Relaxed crystal structures

Fe9In3O16 (P1), relaxed in r2SCAN+U:
{"group": "P1", "cell": {"a": 6.137, "b": 6.155, "c": 8.586, "alpha": 90.12, "beta": 90.2, "gamma": 90.16}, "sites": [["Fe", "1a", 0, 0, 0], ["Fe", "1a", 0.0001, 0.4893, 0.0007], ["Fe", "1a", 0.2546, 0.2434, 0.7513], ["Fe", "1a", 0.257, 0.7474, 0.2417], ["Fe", "1a", 0.5017, 0.4912, 0.4918], ["Fe", "1a", 0.5044, 0.9954, 0.4912], ["Fe", "1a", 0.5062, 0.2487, 0.12], ["Fe", "1a", 0.7414, 0.7499, 0.2435], ["Fe", "1a", 0.7451, 0.243, 0.752], ["In", "1a", 0.0108, 0.7421, 0.6229], ["In", "1a", 0.4956, 0.7433, 0.8739], ["In", "1a", 0.9946, 0.248, 0.3696], ["O", "1a", 0.0113, 0.4718, 0.7651], ["O", "1a", 0.0116, 0.0188, 0.7585], ["O", "1a", 0.222, 0.7332, 0.0079], ["O", "1a", 0.2477, 0.2603, 0.9928], ["O", "1a", 0.2667, 0.2588, 0.5117], ["O", "1a", 0.283, 0.7414, 0.4805], ["O", "1a", 0.4838, 0.0184, 0.741], ["O", "1a", 0.4874, 0.4784, 0.7266], ["O", "1a", 0.5129, 0.4972, 0.2554], ["O", "1a", 0.5153, 0.9875, 0.2365], ["O", "1a", 0.7226, 0.2482, 0.5101], ["O", "1a", 0.7356, 0.7294, 0.4812], ["O", "1a", 0.7584, 0.2598, 0.9934], ["O", "1a", 0.7717, 0.7321, 0.0086], ["O", "1a", 0.9886, 0.9701, 0.239], ["O", "1a", 0.9901, 0.5187, 0.2321]]}

Cd7Fe23O40 (P1), relaxed in r2SCAN+U:
{"group": "P1", "cell": {"a": 10.637, "b": 10.593, "c": 8.631, "alpha": 65.96, "beta": 66.04, "gamma": 80.32}, "sites": [["Fe", "1a", 0, 0, 0], ["Fe", "1a", 0.1942, 0.6001, 0.6026], ["Fe", "1a", 0.8021, 0.4015, 0.3995], ["Cd", "1a", 0.3972, 0.2015, 0.2002], ["Cd", "1a", 0.6004, 0.7997, 0.7968], ["Cd", "1a", 0.2955, 0.8973, 0.1529], ["Cd", "1a", 0.4951, 0.4988, 0.752], ["Cd", "1a", 0.6958, 0.1028, 0.3487], ["Cd", "1a", 0.8916, 0.7022, 0.9537], ["Cd", "1a", 0.0976, 0.2999, 0.5493], ["Fe", "1a", 0.5495, 0.1511, 0.7722], ["Fe", "1a", 0.751, 0.75, 0.37], ["Fe", "1a", 0.9478, 0.3521, 0.9735], ["Fe", "1a", 0.1428, 0.9489, 0.578], ["Fe", "1a", 0.3449, 0.5515, 0.1809], ["Fe", "1a", 0.7506, 0.2551, 0.8739], ["Fe", "1a", 0.9502, 0.8519, 0.4706], ["Fe", "1a", 0.1451, 0.4512, 0.0763], ["Fe", "1a", 0.347, 0.0502, 0.6781], ["Fe", "1a", 0.5444, 0.6502, 0.2837], ["Fe", "1a", 0.6485, 0.9519, 0.0786], ["Fe", "1a", 0.8484, 0.5472, 0.6778], ["Fe", "1a", 0.0426, 0.1512, 0.2724], ["Fe", "1a", 0.2425, 0.7469, 0.8789], ["Fe", "1a", 0.4471, 0.3504, 0.4791], ["Fe", "1a", 0.8503, 0.0525, 0.6727], ["Fe", "1a", 0.0452, 0.6496, 0.2745], ["Fe", "1a", 0.2474, 0.2475, 0.8728], ["Fe", "1a", 0.447, 0.8496, 0.4746], ["Fe", "1a", 0.65, 0.4523, 0.0781], ["O", "1a", 0.8463, 0.0546, 0.9203], ["O", "1a", 0.0535, 0.1498, 0.0295], ["O", "1a", 0.9594, 0.8455, 0.2286], ["O", "1a", 0.148, 0.9424, 0.8225], ["O", "1a", 0.0432, 0.6523, 0.5175], ["O", "1a", 0.2392, 0.7546, 0.6334], ["O", "1a", 0.1458, 0.4442, 0.8341], ["O", "1a", 0.3473, 0.5595, 0.4174], ["O", "1a", 0.6522, 0.4598, 0.3154], ["O", "1a", 0.8607, 0.5505, 0.4245], ["O", "1a", 0.7491, 0.2449, 0.6302], ["O", "1a", 0.9572, 0.3478, 0.2242], ["O", "1a", 0.2208, 0.2579, 0.114], ["O", "1a", 0.4559, 0.375, 0.2291], ["O", "1a", 0.332, 0.0271, 0.4621], ["O", "1a", 0.5742, 0.1481, 0.9956], ["O", "1a", 0.4188, 0.8513, 0.7232], ["O", "1a", 0.6618, 0.9732, 0.8252], ["O", "1a", 0.5375, 0.6309, 0.0642], ["O", "1a", 0.7771, 0.7434, 0.5934], ["O", "1a", 0.4677, 0.8478, 0.2321], ["O", "1a", 0.2382, 0.7295, 0.1212], ["O", "1a", 0.3562, 0.0687, 0.8993], ["O", "1a", 0.1271, 0.9572, 0.35], ["O", "1a", 0.6666, 0.4464, 0.8339], ["O", "1a", 0.4386, 0.3245, 0.7316], ["O", "1a", 0.5431, 0.6709, 0.5008], ["O", "1a", 0.3242, 0.5554, 0.9519], ["O", "1a", 0.867, 0.0436, 0.4335], ["O", "1a", 0.6291, 0.9368, 0.3234], ["O", "1a", 0.7514, 0.2726, 0.0946], ["O", "1a", 0.5262, 0.1426, 0.5616], ["O", "1a", 0.0633, 0.6419, 0.0368], ["O", "1a", 0.8343, 0.5386, 0.9164], ["O", "1a", 0.952, 0.8706, 0.6946], ["O", "1a", 0.7215, 0.7607, 0.148], ["O", "1a", 0.2594, 0.2344, 0.6475], ["O", "1a", 0.0401, 0.1294, 0.5213], ["O", "1a", 0.1557, 0.47, 0.2945], ["O", "1a", 0.9242, 0.3577, 0.7403]]}

Fe21Ga7O40 (C2), relaxed in r2SCAN+U:
{"group": "C2", "cell": {"a": 18.656, "b": 8.385, "c": 13.206, "beta": 134.62}, "sites": [["Fe", "2a", 0, 0, 0], ["Fe", "4c", 0.3991, 0.0096, 0.5966], ["Ga", "4c", 0.2996, 0.5164, 0.1993], ["Ga", "2b", 0, 0.7532, 0.5], ["Ga", "4c", 0.5979, 0.7488, 0.8975], ["Ga", "4c", 0.1965, 0.7645, 0.2941], ["Fe", "4c", 0.7474, 0.1385, 0.7578], ["Fe", "4c", 0.6524, 0.6389, 0.3471], ["Fe", "4c", 0.5541, 0.1269, 0.9482], ["Fe", "4c", 0.4451, 0.6298, 0.5457], ["Fe", "4c", 0.4949, 0.3712, 0.2485], ["Fe", "4c", 0.8998, 0.3844, 0.8501], ["Fe", "4c", 0.3, 0.3871, 0.4497], ["Fe", "4c", 0.2053, 0.8812, 0.0438], ["Fe", "4c", 0.5993, 0.8903, 0.6561], ["O", "4c", 0.9475, 0.8734, 0.056], ["O", "4c", 0.1044, 0.1294, 0.1569], ["O", "4c", 0.3495, 0.8753, 0.6488], ["O", "4c", 0.4928, 0.1432, 0.7493], ["O", "4c", 0.2923, 0.1341, 0.437], ["O", "4c", 0.4534, 0.8735, 0.5474], ["O", "4c", 0.251, 0.3787, 0.2521], ["O", "4c", 0.4059, 0.6396, 0.3605], ["O", "4c", 0.1962, 0.6458, 0.0564], ["O", "4c", 0.3536, 0.3995, 0.1491], ["O", "4c", 0.5466, 0.3884, 0.4439], ["O", "4c", 0.3972, 0.1221, 0.3562], ["O", "4c", 0.6509, 0.864, 0.8445], ["O", "4c", 0.4908, 0.6243, 0.7373], ["O", "4c", 0.6923, 0.6192, 0.0507], ["O", "4c", 0.5475, 0.888, 0.9453], ["O", "4c", 0.2541, 0.8923, 0.2482], ["O", "4c", 0.0932, 0.638, 0.1396], ["O", "4c", 0.3012, 0.6395, 0.4523], ["O", "4c", 0.1464, 0.8929, 0.3499]]}

Fe21Ga7O40 (P1), relaxed in r2SCAN+U:
{"group": "P1", "cell": {"a": 10.245, "b": 10.319, "c": 8.377, "alpha": 65.06, "beta": 66.13, "gamma": 80.12}, "sites": [["Fe", "1a", 0, 0, 0], ["Fe", "1a", 0.2026, 0.6048, 0.6024], ["Fe", "1a", 0.7924, 0.4042, 0.3998], ["Ga", "1a", 0.4023, 0.2057, 0.1973], ["Ga", "1a", 0.603, 0.8062, 0.7862], ["Ga", "1a", 0.2934, 0.8946, 0.149], ["Ga", "1a", 0.4956, 0.5012, 0.7402], ["Ga", "1a", 0.6912, 0.1011, 0.3591], ["Ga", "1a", 0.8944, 0.6915, 0.9618], ["Ga", "1a", 0.0877, 0.2956, 0.5586], ["Fe", "1a", 0.5433, 0.1445, 0.7895], ["Fe", "1a", 0.7476, 0.7602, 0.3585], ["Fe", "1a", 0.9489, 0.3505, 0.9799], ["Fe", "1a", 0.1437, 0.9479, 0.5755], ["Fe", "1a", 0.7417, 0.2371, 0.8911], ["Fe", "1a", 0.9501, 0.8555, 0.4756], ["Fe", "1a", 0.155, 0.4474, 0.0837], ["Fe", "1a", 0.3456, 0.0523, 0.6731], ["Fe", "1a", 0.5441, 0.6631, 0.2532], ["Fe", "1a", 0.8453, 0.5509, 0.6742], ["Fe", "1a", 0.0458, 0.1497, 0.2795], ["Fe", "1a", 0.2563, 0.7434, 0.8818], ["Fe", "1a", 0.4389, 0.3636, 0.4633], ["Fe", "1a", 0.8384, 0.0415, 0.6959], ["Fe", "1a", 0.0537, 0.6436, 0.2851], ["Fe", "1a", 0.2465, 0.2516, 0.8781], ["Fe", "1a", 0.4527, 0.8603, 0.453], ["Fe", "1a", 0.6355, 0.4593, 0.0652], ["O", "1a", 0.8521, 0.0606, 0.9105], ["O", "1a", 0.0414, 0.157, 0.0301], ["O", "1a", 0.9435, 0.8416, 0.2391], ["O", "1a", 0.1602, 0.9467, 0.8194], ["O", "1a", 0.0474, 0.658, 0.5179], ["O", "1a", 0.2541, 0.7622, 0.6267], ["O", "1a", 0.1362, 0.4489, 0.8419], ["O", "1a", 0.3605, 0.5507, 0.4349], ["O", "1a", 0.2459, 0.256, 0.1244], ["O", "1a", 0.4582, 0.3493, 0.23], ["O", "1a", 0.3522, 0.0484, 0.4312], ["O", "1a", 0.5489, 0.1608, 0.0108], ["O", "1a", 0.4406, 0.8542, 0.7186], ["O", "1a", 0.6483, 0.9638, 0.8026], ["O", "1a", 0.5616, 0.6544, 0.0168], ["O", "1a", 0.7561, 0.7499, 0.6101], ["O", "1a", 0.6348, 0.455, 0.3175], ["O", "1a", 0.8481, 0.5605, 0.4184], ["O", "1a", 0.7441, 0.2416, 0.6405], ["O", "1a", 0.9489, 0.3545, 0.2166], ["O", "1a", 0.439, 0.8415, 0.2386], ["O", "1a", 0.2341, 0.7506, 0.12], ["O", "1a", 0.3524, 0.0502, 0.9134], ["O", "1a", 0.1408, 0.948, 0.3245], ["O", "1a", 0.6455, 0.4451, 0.8299], ["O", "1a", 0.453, 0.3443, 0.7127], ["O", "1a", 0.5523, 0.6631, 0.5076], ["O", "1a", 0.3368, 0.5518, 0.9101], ["O", "1a", 0.8473, 0.0468, 0.4358], ["O", "1a", 0.6428, 0.9438, 0.3441], ["O", "1a", 0.7469, 0.2563, 0.1193], ["O", "1a", 0.5349, 0.157, 0.5363], ["O", "1a", 0.0572, 0.6477, 0.0293], ["O", "1a", 0.8426, 0.5385, 0.9354], ["O", "1a", 0.9386, 0.8485, 0.7281], ["O", "1a", 0.7437, 0.738, 0.1416], ["O", "1a", 0.25, 0.2482, 0.6258], ["O", "1a", 0.039, 0.1411, 0.5334], ["O", "1a", 0.1286, 0.4487, 0.3294], ["O", "1a", 0.9368, 0.3495, 0.7411]]}

Fe19Ga9O40 (C2), relaxed in r2SCAN+U:
{"group": "C2", "cell": {"a": 18.625, "b": 8.366, "c": 13.178, "beta": 134.57}, "sites": [["Fe", "2a", 0, 0, 0], ["Fe", "4c", 0.3986, 0.0102, 0.5961], ["Ga", "4c", 0.2988, 0.5187, 0.1963], ["Ga", "2b", 0, 0.7538, 0.5], ["Ga", "4c", 0.6, 0.7475, 0.8991], ["Ga", "4c", 0.1964, 0.7655, 0.2933], ["Fe", "4c", 0.7472, 0.1401, 0.7578], ["Fe", "4c", 0.652, 0.6391, 0.3467], ["Fe", "4c", 0.554, 0.1269, 0.9476], ["Fe", "4c", 0.4448, 0.6304, 0.5451], ["Fe", "4c", 0.4941, 0.3718, 0.2479], ["Fe", "4c", 0.9003, 0.3847, 0.8507], ["Fe", "4c", 0.3, 0.3881, 0.4492], ["Ga", "4c", 0.2057, 0.8819, 0.0443], ["Fe", "4c", 0.5993, 0.8911, 0.657], ["O", "4c", 0.9464, 0.8738, 0.0555], ["O", "4c", 0.1042, 0.1301, 0.1565], ["O", "4c", 0.3495, 0.876, 0.6494], ["O", "4c", 0.4927, 0.1433, 0.7488], ["O", "4c", 0.292, 0.1347, 0.436], ["O", "4c", 0.4533, 0.8741, 0.5472], ["O", "4c", 0.2509, 0.3804, 0.2504], ["O", "4c", 0.4058, 0.6398, 0.3596], ["O", "4c", 0.1958, 0.6512, 0.0548], ["O", "4c", 0.3523, 0.3992, 0.1458], ["O", "4c", 0.5465, 0.3891, 0.4437], ["O", "4c", 0.3973, 0.1229, 0.3561], ["O", "4c", 0.6531, 0.8656, 0.8467], ["O", "4c", 0.4914, 0.6254, 0.7378], ["O", "4c", 0.6936, 0.6147, 0.0514], ["O", "4c", 0.5491, 0.8874, 0.9463], ["O", "4c", 0.2533, 0.8924, 0.2456], ["O", "4c", 0.093, 0.6381, 0.1394], ["O", "4c", 0.3011, 0.6406, 0.4522], ["O", "4c", 0.1463, 0.8935, 0.3498]]}

Fe5Ga2O10 (C2), relaxed in r2SCAN+U:
{"group": "C2", "cell": {"a": 18.639, "b": 8.374, "c": 13.179, "beta": 134.61}, "sites": [["Fe", "2a", 0, 0, 0], ["Fe", "4c", 0.399, 0.0103, 0.5964], ["Ga", "4c", 0.2988, 0.5183, 0.1964], ["Fe", "2b", 0, 0.7545, 0.5], ["Ga", "4c", 0.6002, 0.7479, 0.8995], ["Ga", "4c", 0.1964, 0.7654, 0.2933], ["Fe", "4c", 0.7474, 0.1391, 0.7579], ["Fe", "4c", 0.6522, 0.6397, 0.3467], ["Fe", "4c", 0.5539, 0.1271, 0.9474], ["Fe", "4c", 0.4449, 0.6309, 0.5456], ["Fe", "4c", 0.4947, 0.373, 0.2483], ["Fe", "4c", 0.9003, 0.3848, 0.8508], ["Fe", "4c", 0.2994, 0.3881, 0.449], ["Ga", "4c", 0.2054, 0.8816, 0.0438], ["Fe", "4c", 0.5998, 0.8906, 0.6574], ["O", "4c", 0.9464, 0.8738, 0.0553], ["O", "4c", 0.1042, 0.1302, 0.1563], ["O", "4c", 0.3501, 0.8762, 0.6499], ["O", "4c", 0.4927, 0.1441, 0.7487], ["O", "4c", 0.2921, 0.1344, 0.436], ["O", "4c", 0.4537, 0.8743, 0.5475], ["O", "4c", 0.2511, 0.3797, 0.2507], ["O", "4c", 0.4059, 0.6395, 0.3599], ["O", "4c", 0.1958, 0.651, 0.0549], ["O", "4c", 0.3527, 0.3992, 0.1464], ["O", "4c", 0.547, 0.3917, 0.4427], ["O", "4c", 0.3967, 0.1211, 0.3562], ["O", "4c", 0.6534, 0.8655, 0.847], ["O", "4c", 0.4914, 0.6263, 0.7383], ["O", "4c", 0.6937, 0.6145, 0.0514], ["O", "4c", 0.5493, 0.8877, 0.9465], ["O", "4c", 0.253, 0.8918, 0.2453], ["O", "4c", 0.0929, 0.638, 0.1395], ["O", "4c", 0.3013, 0.6411, 0.4526], ["O", "4c", 0.1466, 0.894, 0.3498]]}

Fe21Ga7O40 (P1), relaxed in r2SCAN:
{"group": "P1", "cell": {"a": 10.179, "b": 10.263, "c": 8.334, "alpha": 65.87, "beta": 65.78, "gamma": 79.85}, "sites": [["Fe", "1a", 0, 0, 0], ["Fe", "1a", 0.1998, 0.5944, 0.6131], ["Fe", "1a", 0.7984, 0.4048, 0.4095], ["Fe", "1a", 0.4994, 0.4997, 0.7512], ["Ga", "1a", 0.3977, 0.199, 0.2189], ["Ga", "1a", 0.5988, 0.8009, 0.8122], ["Ga", "1a", 0.2967, 0.899, 0.1442], ["Ga", "1a", 0.6998, 0.1009, 0.3465], ["Ga", "1a", 0.0993, 0.2915, 0.5635], ["Ga", "1a", 0.8998, 0.7061, 0.9543], ["Ga", "1a", 0.3672, 0.0447, 0.673], ["Fe", "1a", 0.7336, 0.7564, 0.3867], ["Fe", "1a", 0.265, 0.2442, 0.8796], ["Fe", "1a", 0.9563, 0.345, 0.9873], ["Fe", "1a", 0.0415, 0.6532, 0.2896], ["Fe", "1a", 0.1604, 0.9466, 0.5711], ["Fe", "1a", 0.8373, 0.0522, 0.6817], ["Fe", "1a", 0.3444, 0.5476, 0.1835], ["Fe", "1a", 0.6533, 0.4525, 0.0761], ["Fe", "1a", 0.7405, 0.2464, 0.8757], ["Fe", "1a", 0.2578, 0.7522, 0.8624], ["Fe", "1a", 0.9504, 0.8457, 0.479], ["Fe", "1a", 0.0473, 0.1531, 0.278], ["Fe", "1a", 0.1492, 0.4538, 0.0871], ["Fe", "1a", 0.8487, 0.5448, 0.6913], ["Fe", "1a", 0.6307, 0.9562, 0.085], ["Fe", "1a", 0.5401, 0.6563, 0.2882], ["Fe", "1a", 0.4596, 0.3448, 0.4849], ["O", "1a", 0.8415, 0.055, 0.9234], ["O", "1a", 0.1585, 0.9434, 0.8197], ["O", "1a", 0.0525, 0.153, 0.0296], ["O", "1a", 0.9458, 0.8461, 0.2357], ["O", "1a", 0.0428, 0.6481, 0.5349], ["O", "1a", 0.9554, 0.3512, 0.228], ["O", "1a", 0.2348, 0.748, 0.6472], ["O", "1a", 0.7629, 0.2505, 0.6331], ["O", "1a", 0.1474, 0.4368, 0.8465], ["O", "1a", 0.8512, 0.5616, 0.4324], ["O", "1a", 0.356, 0.5467, 0.4248], ["O", "1a", 0.6426, 0.4531, 0.3286], ["O", "1a", 0.2445, 0.2505, 0.1305], ["O", "1a", 0.7538, 0.7474, 0.6258], ["O", "1a", 0.4489, 0.3599, 0.2325], ["O", "1a", 0.5487, 0.6405, 0.0403], ["O", "1a", 0.3353, 0.0539, 0.4529], ["O", "1a", 0.6629, 0.9443, 0.8377], ["O", "1a", 0.5557, 0.15, 0.0442], ["O", "1a", 0.4396, 0.8526, 0.7479], ["O", "1a", 0.6553, 0.4456, 0.8326], ["O", "1a", 0.3433, 0.5533, 0.9349], ["O", "1a", 0.4375, 0.3559, 0.7236], ["O", "1a", 0.5605, 0.6441, 0.5173], ["O", "1a", 0.4544, 0.8461, 0.2112], ["O", "1a", 0.5406, 0.1534, 0.5178], ["O", "1a", 0.2414, 0.7385, 0.1334], ["O", "1a", 0.7558, 0.2606, 0.1171], ["O", "1a", 0.336, 0.0521, 0.9175], ["O", "1a", 0.6626, 0.9482, 0.312], ["O", "1a", 0.1441, 0.9479, 0.3354], ["O", "1a", 0.8544, 0.0517, 0.4298], ["O", "1a", 0.2587, 0.2442, 0.6372], ["O", "1a", 0.7412, 0.7518, 0.1416], ["O", "1a", 0.0458, 0.1394, 0.5344], ["O", "1a", 0.9527, 0.8595, 0.7202], ["O", "1a", 0.148, 0.4494, 0.3338], ["O", "1a", 0.8512, 0.5484, 0.9319], ["O", "1a", 0.944, 0.3499, 0.7412], ["O", "1a", 0.0547, 0.6485, 0.0355]]}

Fe21Ga7O40 (P-1), relaxed in r2SCAN+U:
{"group": "P-1", "cell": {"a": 10.39, "b": 10.727, "c": 8.936, "alpha": 107.18, "beta": 95.45, "gamma": 123.9}, "sites": [["Ga", "1b", 0, 0, 0.5], ["Fe", "1c", 0, 0.5, 0], ["Fe", "2i", 0.3089, 0.8523, 0.1648], ["Fe", "2i", 0.7868, 0.8411, 0.1444], ["Fe", "2i", 0.097, 0.9439, 0.0553], ["Fe", "2i", 0.5966, 0.9517, 0.0542], ["Fe", "2i", -0.0033, 0.7447, 0.2512], ["Fe", "2i", 0.207, 0.6447, 0.3669], ["Fe", "2i", 0.6783, 0.632, 0.354], ["Ga", "2i", 0.472, 0.2562, 0.3567], ["Ga", "2i", 0.9712, 0.2529, 0.3661], ["Fe", "2i", 0.7808, 0.3672, 0.2567], ["Ga", "2i", 0.2702, 0.359, 0.2568], ["Fe", "2i", 0.6261, 0.9381, 0.4283], ["Fe", "2i", 0.3792, 0.5713, 0.0605], ["O", "2i", 0.3448, 0.062, 0.1652], ["O", "2i", 0.8416, 0.0611, 0.1736], ["O", "2i", 0.5401, 0.9646, 0.2626], ["O", "2i", 0.0186, 0.9454, 0.2796], ["O", "2i", 0.2445, 0.862, 0.3769], ["O", "2i", 0.7566, 0.8664, 0.3785], ["O", "2i", 0.5508, 0.2244, 0.5232], ["O", "2i", 0.941, 0.7778, 0.4702], ["O", "2i", 0.8463, 0.3208, 0.423], ["O", "2i", 0.3479, 0.3222, 0.4205], ["O", "2i", 0.6504, 0.1728, 0.0596], ["O", "2i", 0.1454, 0.1719, 0.06], ["O", "2i", 0.5622, 0.7392, 0.0406], ["O", "2i", 0.0696, 0.7319, 0.058], ["O", "2i", 0.2503, 0.6304, 0.1428], ["O", "2i", 0.749, 0.6235, 0.1419], ["O", "2i", 0.4511, 0.5253, 0.2268], ["O", "2i", 0.9688, 0.5404, 0.2404], ["O", "2i", 0.1451, 0.4205, 0.3279], ["O", "2i", 0.6475, 0.4254, 0.3241]]}
